Relaxed point defects in Sr2GeO4 (Pna21)

Each is one defect in a periodic cell, named by the atoms that it adds and removes. Nearby atoms may have rearranged, and its site needn't be the most stable one. Unless it was free, the lattice is the bulk crystal's, which may come from another functional.

One interstitial Cu atom (CuGe16O64Sr32, atomic moments summing to 0.7 μB), loosely relaxed in r2SCAN:
113
Lattice="0 5.8769 -9.9359 0 -5.8769 -9.9359 -14.3062 0 0" pbc="T T T"
O -6.746 0.138 -17.632
Sr -9.008 1.363 -17.162
O -0.095 -0.304 -17.147
Sr -1.8 1.515 -17.11
O -3.614 -0.068 -16.298
Sr -12.563 1.174 -16.222
Sr -5.435 1.753 -16.229
O -10.076 -0.174 -15.573
Ge -3.794 -1.324 -15.064
Ge -10.934 -1.647 -15.029
Sr -7.809 -1.648 -14.923
Sr -0.651 -1.299 -14.866
O -7.81 1.705 -14.868
O -0.68 1.277 -14.808
O -5.413 -1.94 -14.744
O -12.561 -1.058 -14.696
O -5.221 0.935 -13.803
O -12.37 1.987 -13.787
O -10.03 -2.116 -13.553
O -2.919 -0.876 -13.562
Sr -10.075 1.235 -13.481
Sr -2.947 1.675 -13.456
Ge -6.884 1.333 -13.39
Ge -14.019 1.586 -13.333
O -0.518 -2.849 -12.763
O -7.631 -0.152 -12.726
O -0.445 3.039 -12.588
O -7.066 -3.209 -12.322
Sr -5.353 -1.337 -12.251
O -14.225 0.204 -12.263
O -7.089 2.664 -12.254
Sr -12.484 -1.642 -12.188
Sr -12.475 4.289 -12.145
Sr -5.355 4.526 -12.136
O -3.605 -2.969 -11.304
Sr -8.934 -1.776 -11.262
Sr -1.746 -1.219 -11.26
O -10.748 0.039 -11.319
O -3.564 2.919 -11.294
Sr -8.908 4.126 -11.255
Sr -1.755 4.707 -11.205
O -4.276 0.233 -10.685
O -11.332 2.775 -10.659
O -11.349 -3.112 -10.608
Ge -10.515 -4.595 -10.054
Ge -10.482 1.301 -10.1
Ge -3.361 1.651 -10.071
Sr -13.67 -4.438 -9.983
Sr -6.521 -4.309 -9.999
Ge -3.369 -4.199 -10.043
O -13.855 -1.554 -9.991
Sr -6.499 1.67 -9.959
O -6.623 -1.728 -9.943
Sr -13.622 1.157 -9.871
O -6.526 4.249 -9.9
O -13.683 4.729 -9.881
O -8.875 -4.023 -9.753
O -1.749 1.023 -9.758
O -8.849 1.88 -9.806
O -1.752 -4.819 -9.705
O -2.094 -2.027 -8.913
O -9.197 -0.991 -8.82
O -1.956 3.904 -8.789
O -9.139 4.878 -8.814
Sr -4.49 -1.236 -8.709
O -11.411 -5.038 -8.569
O -4.346 -3.798 -8.594
O -11.319 0.93 -8.576
O -4.254 2.08 -8.577
Sr -11.52 -1.65 -8.485
Sr -11.425 4.148 -8.533
Sr -4.259 4.649 -8.526
Ge -7.532 -1.352 -8.44
Ge -0.28 4.295 -8.408
Ge -7.467 4.547 -8.408
Ge -0.326 -1.651 -8.333
O -13.831 -3.171 -7.769
O -6.721 0.127 -7.824
O -13.815 2.811 -7.779
O -13.805 -0.173 -7.714
O -7.24 -2.646 -7.283
Sr -8.992 1.342 -7.266
Sr -1.749 1.617 -7.253
O -7.212 3.178 -7.33
Cu -2.235 -1.402 -7.034
O -3.723 -0.168 -6.407
O -10.786 -2.886 -6.338
Sr -12.495 1.221 -6.287
Sr -5.429 1.743 -6.334
O -10.715 2.999 -6.346
O -10.062 -0.185 -5.658
O -2.907 3.086 -5.66
O -3.068 -2.783 -5.633
Ge -10.943 -1.642 -5.091
Sr -7.839 -1.623 -4.964
Ge -3.901 -1.285 -5.007
O -0.574 1.218 -5.024
O -7.759 1.637 -4.977
O -5.488 -1.927 -4.663
Sr -0.571 -1.331 -4.7
O -12.529 -0.99 -4.712
O -5.164 0.916 -3.91
O -12.34 1.98 -3.793
O -10.034 -2.088 -3.608
O -2.906 -0.839 -3.602
Sr -10.044 1.215 -3.542
Ge -6.833 1.314 -3.488
Ge -14.022 1.581 -3.497
Sr -2.895 1.728 -3.511
O -7.587 -0.132 -2.751
O -0.012 0.217 -2.42
O -10.715 0.048 -1.378
O -4.192 0.19 -0.697

One interstitial Cu atom (CuGe16O64Sr32, charge +2, atomic moments summing to 0.9 μB), loosely relaxed in r2SCAN:
113
Lattice="0 5.8769 -9.9359 0 -5.8769 -9.9359 -14.3062 0 0" pbc="T T T"
O -11.435 0.763 -18.54
O -6.747 0.157 -17.642
O -0.104 -0.319 -17.234
Sr -9.008 1.326 -17.187
Sr -1.849 1.591 -17.116
O -3.62 -0.011 -16.258
Sr -12.53 0.906 -16.232
Sr -5.446 1.751 -16.234
O -10.183 -0.144 -15.604
Ge -10.933 -1.676 -15.047
Ge -3.823 -1.272 -15.031
Sr -7.77 -1.593 -14.93
Sr -0.696 -1.362 -14.901
O -0.626 1.223 -14.908
O -7.816 1.653 -14.857
O -5.416 -1.925 -14.673
O -12.603 -1.193 -14.747
O -12.333 1.91 -13.854
O -5.203 0.916 -13.814
O -10.023 3.671 -13.585
O -10.032 -2.029 -13.543
O -2.895 -0.889 -13.542
Sr -2.934 1.676 -13.475
Sr -10.05 1.137 -13.405
Ge -6.855 1.329 -13.383
Ge -14.008 1.573 -13.43
O -7.608 -0.127 -12.664
O -0.399 3.036 -12.655
O -0.396 -2.833 -12.605
O -14.242 0.228 -12.314
O -7.045 2.686 -12.278
O -7.054 -3.215 -12.226
Sr -12.479 -1.61 -12.231
Sr -5.317 -1.343 -12.172
Sr -12.452 4.256 -12.203
Sr -5.296 4.554 -12.162
O -3.554 -2.976 -11.288
Sr -8.809 -1.75 -11.257
Sr -1.773 -1.168 -11.283
O -3.517 2.884 -11.303
Sr -8.851 4.108 -11.264
O -10.716 -0.057 -11.196
Sr -1.79 4.701 -11.196
O -11.484 -3.246 -10.703
O -11.349 2.701 -10.719
O -4.185 0.189 -10.644
Ge -10.54 -4.647 -10.086
Sr -13.668 1.434 -10.096
Ge -3.322 1.644 -10.053
Sr -13.653 -4.656 -9.991
Ge -3.357 -4.207 -10.029
Ge -10.487 1.281 -10.047
Sr -6.515 -4.263 -9.926
O -6.503 -1.702 -9.86
O -13.677 -1.123 -9.882
Sr -6.482 1.635 -9.938
O -6.511 4.206 -9.892
O -13.681 4.543 -9.918
O -1.729 -4.816 -9.707
O -8.965 -3.928 -9.738
O -1.712 1 -9.686
O -8.886 1.937 -9.728
O -1.983 -1.985 -8.83
Sr -11.301 -1.623 -8.846
O -9.066 -0.875 -8.83
O -1.977 3.864 -8.818
O -9.11 4.938 -8.83
O -11.418 0.914 -8.559
O -4.244 2.063 -8.573
Sr -11.359 4.094 -8.581
O -4.259 -3.755 -8.543
Ge -0.335 -1.606 -8.499
Sr -4.263 -1.185 -8.518
Sr -4.253 4.632 -8.486
Ge -7.429 -1.323 -8.381
Ge -0.304 4.22 -8.42
Ge -7.447 4.548 -8.414
O -13.779 -3.089 -7.825
O -13.887 2.723 -7.764
O -6.648 0.13 -7.699
O -7.206 3.213 -7.294
O -7.311 -2.663 -7.245
Sr -8.928 1.349 -7.206
Sr -1.864 1.605 -7.204
O -14.279 -0.601 -7.051
O -11.125 -2.753 -6.475
Cu -13.015 -2.008 -6.469
O -10.698 2.974 -6.358
O -3.583 -0.031 -6.315
Sr -12.557 1.288 -6.302
Sr -5.401 1.767 -6.28
O -2.958 3.15 -5.693
O -2.801 -2.685 -5.559
O -9.968 -0.192 -5.576
Ge -10.842 -1.634 -5.092
Ge -3.789 -1.271 -5.071
Sr -7.712 -1.624 -4.91
O -12.562 -1.095 -4.885
O -0.636 1.362 -4.944
O -7.78 1.738 -4.909
O -5.369 -1.963 -4.759
Sr -0.815 -1.176 -4.632
O -5.195 0.933 -3.867
O -12.31 1.859 -3.843
O -2.971 -0.786 -3.533
Sr -9.992 1.296 -3.491
Sr -2.955 1.77 -3.524
Ge -6.845 1.346 -3.441
Ge -14 1.603 -3.443
O -7.606 -0.125 -2.755
O -14.285 0.174 -2.434
O -10.686 -0.027 -1.392
O -4.224 0.197 -0.632

One interstitial Mg atom (Ge16MgO64Sr32, charge +2), loosely relaxed in r2SCAN:
113
Lattice="0 5.8769 -9.9359 0 -5.8769 -9.9359 -14.3062 0 0" pbc="T T T"
O -11.371 0.674 -18.528
O -6.912 0.104 -17.452
O -0.078 -0.283 -17.231
Sr -9.046 1.442 -17.103
Sr -1.833 1.62 -17.097
O -3.609 -0.023 -16.254
Sr -12.595 1.177 -16.199
Sr -5.347 1.785 -16.106
O -10.141 -0.161 -15.637
Ge -10.972 -1.615 -14.99
Ge -3.835 -1.288 -15.038
Sr -7.784 -1.231 -15.03
Sr -0.66 -1.312 -14.88
O -0.646 1.255 -14.855
O -7.791 1.684 -14.765
O -5.477 -1.857 -14.719
O -12.589 -1.006 -14.672
O -12.37 2.006 -13.763
O -5.176 0.966 -13.745
O -10.031 3.714 -13.568
O -10.031 -1.945 -13.502
O -2.919 -0.953 -13.54
Sr -10.158 1.16 -13.482
Ge -14.029 1.59 -13.367
Sr -2.902 1.659 -13.383
Ge -6.821 1.372 -13.288
O -0.513 -2.835 -12.651
O -7.547 -0.14 -12.651
O -0.442 3.06 -12.64
O -14.274 0.225 -12.285
Sr -12.533 -1.637 -12.164
Sr -5.295 -1.407 -12.183
Sr -12.458 4.27 -12.193
O -6.957 2.684 -12.111
O -7.28 -3.505 -12.041
O -10.845 -0.023 -11.279
Sr -9.014 3.733 -11.265
O -3.601 -3.066 -11.248
Sr -8.902 -1.65 -11.232
Sr -1.757 -1.232 -11.225
O -3.597 2.918 -11.203
Sr -1.734 4.672 -11.22
O -4.084 0.128 -10.751
O -11.266 2.742 -10.638
O -11.445 -3.145 -10.522
O -7.179 5.268 -10.3
Ge -10.514 1.211 -10.068
Ge -3.258 1.582 -10.087
Ge -10.555 -4.578 -10.029
Ge -3.349 -4.267 -9.969
Sr -13.63 1.325 -10.002
O -13.659 -1.217 -9.863
Sr -6.382 1.369 -9.935
O -8.8 1.568 -9.91
O -13.63 4.562 -9.877
Sr -13.7 -4.611 -9.849
O -6.493 -1.467 -9.849
O -1.638 0.983 -9.773
O -1.742 -4.904 -9.674
O -8.857 -4.102 -9.716
Sr -6.322 -4.066 -9.525
O -1.938 -1.997 -8.788
O -9.163 -1.127 -8.765
O -1.903 3.777 -8.822
Ge -7.426 4.668 -8.61
O -4.162 -3.705 -8.451
Sr -11.474 -1.642 -8.456
Sr -4.143 -1.138 -8.459
O -11.366 0.934 -8.525
O -4.101 1.766 -8.532
O -9.108 4.225 -8.514
Ge -0.276 -1.616 -8.39
Ge -7.472 -1.296 -8.354
Sr -11.469 4.022 -8.392
Ge -0.265 4.228 -8.392
Sr -4.123 4.458 -8.387
O -6.406 3.274 -8.272
O -13.823 -3.102 -7.737
O -13.805 2.779 -7.68
O -6.838 0.152 -7.54
O -7.127 -2.732 -7.372
Sr -9.002 1.468 -7.307
O -0.053 -0.323 -7.216
Sr -1.794 1.542 -7.217
Sr -5.347 1.797 -6.351
O -10.802 -2.899 -6.343
O -3.582 -0.044 -6.254
Sr -12.62 1.17 -6.24
O -10.765 2.897 -6.16
O -3.03 3.126 -5.764
O -10.028 -0.217 -5.726
O -2.932 -2.755 -5.523
Ge -10.93 -1.647 -5.095
Sr -7.81 -1.622 -5.051
O -7.741 2.096 -5.063
Ge -3.8 -1.277 -5.005
Sr -0.648 -1.324 -4.9
O -0.644 1.238 -4.884
O -5.439 -1.856 -4.699
O -12.522 -0.987 -4.721
O -5.223 1.09 -3.852
Sr -10.1 1.382 -3.829
O -12.381 2.018 -3.782
Ge -6.899 1.479 -3.621
Sr -2.895 1.773 -3.569
O -2.945 -0.785 -3.503
Ge -14.037 1.589 -3.388
O -7.794 -0.026 -3.141
O -14.188 0.238 -2.268
Sr -5.343 -1.206 -2.211
O -10.258 0.169 -1.46
Mg -8.256 0.694 -1.359
O -4.303 0.147 -0.434

One interstitial Mg atom (Ge16MgO64Sr32), loosely relaxed in r2SCAN:
113
Lattice="0 5.8769 -9.9359 0 -5.8769 -9.9359 -14.3062 0 0" pbc="T T T"
O -11.557 0.465 -18.691
O -6.618 0.126 -17.773
O -0.052 -0.221 -17.286
Sr -8.946 1.008 -17.236
Sr -12.423 1.316 -16.369
O -3.618 0.046 -16.257
Sr -5.475 1.791 -16.24
O -9.965 -0.272 -15.475
Ge -10.936 -1.688 -14.954
Ge -3.786 -1.228 -15.036
Sr -0.595 -1.264 -14.916
O -0.608 1.286 -14.908
O -7.784 1.653 -14.882
O -5.392 -1.87 -14.697
Sr -7.809 -1.711 -14.744
O -12.513 -0.943 -14.71
O -5.191 0.977 -13.782
O -12.341 2.008 -13.71
O -10.063 -2.176 -13.462
O -2.885 -0.8 -13.546
Sr -2.894 1.748 -13.525
Sr -10.071 1.251 -13.4
Ge -6.864 1.333 -13.388
Ge -14.017 1.613 -13.41
O -0.53 -2.775 -12.687
O -0.457 3.074 -12.685
O -7.593 -0.087 -12.581
O -7.076 -3.092 -12.363
O -7.088 2.757 -12.356
O -14.274 0.264 -12.307
Sr -12.526 -1.61 -12.218
Sr -5.288 -1.316 -12.2
Sr -12.436 4.303 -12.102
O -3.567 -2.953 -11.298
Sr -1.762 -1.15 -11.266
O -3.523 2.911 -11.324
Sr -8.931 -1.851 -11.24
O -10.75 -0.051 -11.198
Sr -8.913 4.145 -11.183
Sr -1.739 4.703 -11.243
O -11.513 -3.218 -10.616
O -4.23 0.232 -10.625
O -11.324 2.711 -10.635
Ge -10.585 -4.654 -10.053
Sr -6.541 -4.38 -10.094
Sr -6.465 1.625 -10.053
Ge -3.346 1.691 -10.051
Ge -3.399 -4.184 -10.034
Ge -10.481 1.259 -10.03
Sr -13.699 1.437 -10.043
Sr -13.695 -4.662 -9.899
O -6.494 -1.814 -9.894
O -13.808 -1.108 -9.928
O -6.484 4.099 -9.879
O -13.754 4.466 -9.939
O -8.915 -4.111 -9.837
O -1.803 -4.855 -9.699
O -1.742 1.049 -9.708
O -8.844 1.836 -9.743
O -2.005 -1.978 -8.828
Sr -11.659 -1.614 -8.809
O -9.066 -0.921 -8.775
O -1.988 3.89 -8.782
O -9.085 4.752 -8.72
O -4.311 -3.724 -8.557
O -4.255 2.132 -8.576
Ge -7.334 -1.252 -8.46
Sr -4.205 -1.164 -8.526
O -11.398 0.933 -8.523
Sr -11.431 3.977 -8.457
Sr -4.232 4.698 -8.488
Ge -0.357 -1.568 -8.42
Ge -0.319 4.268 -8.396
Ge -7.379 4.468 -8.387
O -13.846 -3.056 -7.856
O -6.568 0.228 -7.884
O -13.87 2.818 -7.669
O -10.604 -3.249 -7.482
Sr -1.812 -4.239 -7.214
O -0.085 -0.314 -7.21
Sr -8.928 1.401 -7.188
Sr -1.826 1.615 -7.2
O -7.183 3.224 -7.163
O -7.479 -2.453 -7.132
Mg -9.417 -1.887 -7.097
O -3.592 0.007 -6.35
Sr -12.621 1.217 -6.277
Sr -5.371 1.778 -6.276
O -10.733 2.903 -6.233
O -9.822 -0.519 -5.793
O -2.901 3.199 -5.675
O -2.78 -2.657 -5.635
Ge -3.718 -1.237 -5.095
Ge -11.143 -1.82 -5.01
O -0.639 1.28 -4.914
O -7.807 1.545 -4.901
O -5.325 -1.9 -4.78
Sr -0.531 -1.24 -4.842
Sr -7.754 -1.623 -4.586
O -12.34 -0.544 -4.42
O -12.418 2.2 -3.858
O -5.172 0.995 -3.844
Sr -10.274 1.035 -3.656
O -2.856 -0.77 -3.589
O -10.03 -2.051 -3.485
Sr -2.885 1.786 -3.542
Ge -6.841 1.349 -3.42
Ge -14.027 1.651 -3.423
O -7.455 -0.071 -2.527
O -14.256 0.304 -2.304
Sr -5.233 -1.328 -2.246
O -10.675 0.042 -1.446
O -4.279 0.229 -0.66

One interstitial Mg atom (Ge16MgO64Sr32, charge +1, atomic moments summing to 0.4 μB), loosely relaxed in r2SCAN:
113
Lattice="0 5.8769 -9.9359 0 -5.8769 -9.9359 -14.3062 0 0" pbc="T T T"
O -11.388 0.678 -18.509
O -6.901 0.107 -17.449
O -0.092 -0.285 -17.225
Sr -9.05 1.442 -17.108
Sr -1.836 1.624 -17.097
O -3.601 -0.019 -16.255
Sr -12.596 1.177 -16.199
Sr -5.351 1.782 -16.103
O -10.144 -0.155 -15.635
Ge -10.98 -1.611 -14.995
Ge -3.832 -1.284 -15.037
Sr -7.783 -1.238 -15.022
Sr -0.664 -1.312 -14.879
O -0.652 1.255 -14.852
O -7.789 1.685 -14.765
O -5.471 -1.863 -14.718
O -12.597 -0.997 -14.668
O -12.372 2.009 -13.762
O -5.177 0.958 -13.746
O -10.03 3.71 -13.574
O -10.038 -1.943 -13.505
O -2.913 -0.947 -13.54
Sr -10.157 1.16 -13.483
Ge -14.03 1.592 -13.365
Sr -2.907 1.663 -13.384
Ge -6.822 1.375 -13.282
O -0.516 -2.831 -12.656
O -7.547 -0.143 -12.647
O -0.446 3.062 -12.641
O -14.276 0.227 -12.281
Sr -12.53 -1.64 -12.165
Sr -5.299 -1.409 -12.183
Sr -12.45 4.278 -12.191
O -6.941 2.687 -12.098
O -7.25 -3.505 -12.017
O -3.591 -3.065 -11.253
O -10.848 -0.027 -11.284
Sr -9.012 3.732 -11.263
Sr -8.902 -1.661 -11.232
Sr -1.756 -1.228 -11.224
O -3.59 2.916 -11.206
Sr -1.736 4.672 -11.217
O -4.075 0.125 -10.75
O -11.272 2.738 -10.638
O -11.462 -3.146 -10.514
O -7.177 5.272 -10.299
Ge -10.512 1.206 -10.07
Ge -3.251 1.581 -10.087
Ge -10.568 -4.593 -10.035
Ge -3.343 -4.266 -9.972
Sr -13.624 1.329 -10.002
O -13.664 -1.213 -9.861
Sr -6.38 1.371 -9.934
O -8.799 1.568 -9.909
O -13.641 4.557 -9.878
Sr -13.691 -4.613 -9.847
O -6.483 -1.467 -9.845
O -1.632 0.981 -9.767
O -1.737 -4.906 -9.668
O -8.865 -4.102 -9.713
Sr -6.326 -4.07 -9.522
O -1.942 -1.995 -8.79
O -9.161 -1.12 -8.771
O -1.911 3.773 -8.82
Ge -7.423 4.666 -8.606
O -4.16 -3.706 -8.453
Sr -11.469 -1.65 -8.459
Sr -4.148 -1.138 -8.46
O -11.375 0.929 -8.529
O -4.096 1.761 -8.532
O -9.105 4.21 -8.513
Ge -0.28 -1.613 -8.388
Ge -7.471 -1.294 -8.353
Sr -11.468 4.033 -8.398
Ge -0.272 4.227 -8.389
Sr -4.129 4.461 -8.385
O -6.396 3.272 -8.274
O -13.832 -3.102 -7.735
O -13.812 2.775 -7.682
O -6.83 0.157 -7.544
O -7.125 -2.731 -7.369
Sr -9 1.472 -7.31
O -0.062 -0.323 -7.21
Sr -1.795 1.542 -7.216
O -10.811 -2.9 -6.348
O -3.576 -0.046 -6.259
Sr -5.35 1.797 -6.349
Sr -12.619 1.167 -6.242
O -10.778 2.899 -6.169
O -3.02 3.132 -5.762
O -10.034 -0.215 -5.73
O -2.926 -2.752 -5.522
Ge -10.935 -1.647 -5.098
O -7.74 2.099 -5.077
Sr -7.812 -1.616 -5.046
Ge -3.801 -1.275 -5.005
Sr -0.651 -1.323 -4.897
O -0.648 1.239 -4.885
O -5.435 -1.869 -4.697
O -12.528 -0.984 -4.718
O -5.211 1.071 -3.868
Sr -10.094 1.386 -3.833
O -12.384 2.021 -3.79
Ge -6.887 1.492 -3.619
Sr -2.896 1.772 -3.57
O -2.937 -0.786 -3.505
Ge -14.037 1.589 -3.389
O -7.783 -0.022 -3.144
O -14.199 0.237 -2.271
Sr -5.351 -1.195 -2.213
O -10.256 0.154 -1.477
Mg -8.261 0.701 -1.364
O -4.289 0.142 -0.437

One interstitial Co atom (CoGe16O64Sr32, charge +3, atomic moments summing to 1.9 μB), loosely relaxed in r2SCAN:
113
Lattice="0 5.8769 -9.9359 0 -5.8769 -9.9359 -14.3062 0 0" pbc="T T T"
O -11.429 0.76 -18.544
O -6.727 0.149 -17.654
O -0.095 -0.285 -17.267
Sr -8.973 1.295 -17.212
Sr -1.88 1.589 -17.119
O -3.619 -0.004 -16.265
Sr -12.519 0.876 -16.24
Sr -5.448 1.75 -16.243
O -10.18 -0.124 -15.611
Ge -10.914 -1.664 -15.063
Ge -3.82 -1.259 -15.032
O -0.591 1.278 -14.951
Sr -7.752 -1.594 -14.939
Sr -0.709 -1.333 -14.893
O -7.827 1.669 -14.866
O -12.6 -1.227 -14.79
O -5.403 -1.938 -14.677
O -12.31 1.933 -13.883
O -5.211 0.904 -13.829
O -10.022 3.654 -13.595
O -10.04 -2.013 -13.543
O -2.892 -0.853 -13.549
Ge -13.988 1.59 -13.458
Sr -2.962 1.692 -13.483
Sr -10.03 1.111 -13.395
Ge -6.859 1.334 -13.399
O -7.614 -0.121 -12.679
O -0.394 -2.841 -12.646
O -0.367 3.026 -12.623
O -14.239 0.218 -12.378
Sr -12.483 -1.627 -12.272
O -7.042 2.685 -12.285
O -7.053 -3.218 -12.237
Sr -5.313 -1.341 -12.183
Sr -12.441 4.265 -12.197
Sr -5.295 4.549 -12.17
O -3.541 -2.972 -11.299
Sr -8.777 -1.733 -11.27
Sr -1.78 -1.166 -11.317
O -3.501 2.876 -11.3
Sr -8.833 4.117 -11.26
O -10.725 -0.073 -11.182
Sr -1.809 4.71 -11.186
O -11.338 2.7 -10.754
O -11.509 -3.263 -10.728
O -4.16 0.178 -10.654
Sr -13.692 1.505 -10.151
Ge -10.54 -4.643 -10.093
Ge -10.483 1.288 -10.059
Ge -3.308 1.634 -10.051
Sr -13.646 -4.681 -10.025
Ge -3.349 -4.204 -10.039
Sr -6.512 -4.262 -9.935
O -6.5 -1.698 -9.87
O -13.672 -1.069 -9.904
Sr -6.473 1.628 -9.949
O -6.496 4.196 -9.905
O -13.666 4.532 -9.929
O -8.976 -3.898 -9.75
O -1.71 -4.787 -9.713
O -1.7 0.977 -9.667
O -8.88 1.939 -9.745
Sr -11.275 -1.586 -8.935
O -1.965 -1.999 -8.795
O -9.055 -0.861 -8.82
O -1.97 3.875 -8.822
O -9.09 4.95 -8.838
O -4.245 -3.742 -8.553
O -11.424 0.938 -8.573
O -4.228 2.054 -8.571
Sr -11.32 4.086 -8.605
Ge -0.327 -1.582 -8.549
Sr -4.267 -1.168 -8.515
Sr -4.255 4.631 -8.489
Ge -7.419 -1.323 -8.385
Ge -0.299 4.234 -8.428
Ge -7.43 4.541 -8.427
O -13.646 -3.007 -7.84
O -13.885 2.74 -7.766
O -6.634 0.118 -7.686
O -7.319 -2.671 -7.255
O -7.19 3.208 -7.306
Sr -8.916 1.353 -7.226
Sr -1.88 1.646 -7.201
O -14.205 -0.697 -7.007
O -11.269 -2.68 -6.493
Co -12.985 -1.962 -6.512
O -10.661 2.988 -6.369
O -3.565 -0.021 -6.309
Sr -12.535 1.348 -6.323
Sr -5.393 1.76 -6.281
O -2.925 3.177 -5.682
O -2.791 -2.671 -5.568
O -9.989 -0.176 -5.582
Ge -10.825 -1.615 -5.075
Ge -3.793 -1.266 -5.075
O -12.586 -1.102 -4.964
O -0.622 1.309 -4.969
Sr -7.681 -1.612 -4.92
O -7.781 1.735 -4.918
O -5.361 -1.983 -4.763
Sr -0.839 -1.216 -4.589
O -5.198 0.915 -3.876
O -12.301 1.808 -3.859
O -2.976 -0.793 -3.529
Sr -9.972 1.316 -3.476
Ge -14 1.587 -3.467
Sr -2.967 1.773 -3.542
Ge -6.844 1.34 -3.45
O -7.614 -0.126 -2.765
O -14.283 0.165 -2.442
O -10.684 -0.031 -1.393
O -4.197 0.191 -0.64

One interstitial Co atom (CoGe16O64Sr32, charge +1, atomic moments summing to 2 μB), loosely relaxed in r2SCAN:
113
Lattice="0 5.8769 -9.9359 0 -5.8769 -9.9359 -14.3062 0 0" pbc="T T T"
O -11.442 0.768 -18.546
O -6.72 0.144 -17.652
O -0.084 -0.291 -17.245
Sr -9.002 1.327 -17.175
Sr -1.823 1.615 -17.122
O -3.602 -0.01 -16.26
Sr -12.511 0.968 -16.218
Sr -5.428 1.748 -16.227
O -10.157 -0.194 -15.605
Ge -10.948 -1.702 -15.034
Ge -3.818 -1.271 -15.035
Sr -7.789 -1.597 -14.931
Sr -0.685 -1.369 -14.913
O -0.639 1.189 -14.886
O -7.793 1.634 -14.864
O -5.425 -1.9 -14.691
O -12.599 -1.172 -14.725
O -5.184 0.928 -13.797
O -12.321 1.88 -13.79
O -10.036 -2.063 -13.536
O -2.895 -0.896 -13.542
Sr -2.909 1.676 -13.479
O -10.016 3.695 -13.54
Sr -10.035 1.151 -13.437
Ge -6.844 1.322 -13.38
Ge -14.013 1.576 -13.423
O -7.597 -0.135 -12.664
O -0.41 3.053 -12.683
O -0.377 -2.817 -12.591
O -14.26 0.247 -12.289
O -7.057 2.683 -12.283
O -7.059 -3.217 -12.226
Sr -12.478 -1.576 -12.199
Sr -5.316 -1.35 -12.179
Sr -12.44 4.252 -12.221
Sr -5.304 4.549 -12.167
O -3.553 -2.981 -11.296
Sr -8.834 -1.756 -11.256
Sr -1.762 -1.168 -11.28
O -3.524 2.893 -11.313
Sr -8.862 4.113 -11.257
O -10.702 -0.023 -11.236
Sr -1.767 4.694 -11.218
O -11.48 -3.219 -10.677
O -11.358 2.725 -10.682
O -4.205 0.194 -10.642
Ge -10.543 -4.635 -10.088
Ge -10.491 1.286 -10.055
Sr -13.67 1.425 -10.066
Ge -3.338 1.653 -10.061
Sr -13.665 -4.62 -9.972
Ge -3.361 -4.21 -10.034
Sr -6.517 -4.256 -9.918
O -6.502 -1.695 -9.874
O -13.677 -1.111 -9.874
Sr -6.489 1.626 -9.942
O -6.514 4.192 -9.895
O -13.685 4.564 -9.926
O -1.743 -4.842 -9.715
O -8.957 -3.939 -9.739
O -1.726 1.017 -9.707
O -8.883 1.926 -9.737
O -1.989 -2.004 -8.877
O -9.066 -0.894 -8.83
O -1.972 3.878 -8.822
O -9.112 4.926 -8.826
Sr -11.305 -1.666 -8.732
O -11.409 0.899 -8.565
O -4.255 2.078 -8.58
Sr -11.375 4.106 -8.55
O -4.261 -3.756 -8.547
Ge -0.361 -1.543 -8.475
Sr -4.255 -1.195 -8.517
Sr -4.247 4.645 -8.491
Ge -7.423 -1.325 -8.389
Ge -0.301 4.243 -8.424
Ge -7.447 4.542 -8.415
O -13.814 -3.051 -7.84
O -13.869 2.758 -7.754
O -6.658 0.138 -7.709
O -7.266 -2.672 -7.265
O -7.224 3.206 -7.291
Sr -8.949 1.336 -7.213
Sr -1.854 1.596 -7.212
O -0.19 -0.418 -7.115
O -10.844 -2.911 -6.403
Co -13.077 -2.048 -6.43
O -3.606 -0.032 -6.318
Sr -12.585 1.221 -6.322
Sr -5.406 1.773 -6.284
O -10.726 2.94 -6.343
O -2.965 3.143 -5.691
O -2.839 -2.696 -5.574
O -9.959 -0.227 -5.592
Ge -10.815 -1.695 -5.109
Ge -3.803 -1.271 -5.071
Sr -7.731 -1.644 -4.917
O -12.524 -1.138 -4.888
O -0.644 1.392 -4.925
O -7.782 1.732 -4.911
O -5.389 -1.948 -4.751
Sr -0.799 -1.154 -4.692
O -5.192 0.954 -3.867
O -12.308 1.86 -3.866
O -2.968 -0.789 -3.544
Sr -10.001 1.254 -3.526
Sr -2.943 1.768 -3.532
Ge -6.848 1.344 -3.441
Ge -13.99 1.617 -3.434
O -7.601 -0.132 -2.762
O -14.268 0.19 -2.424
O -10.685 -0.006 -1.404
O -4.245 0.203 -0.638
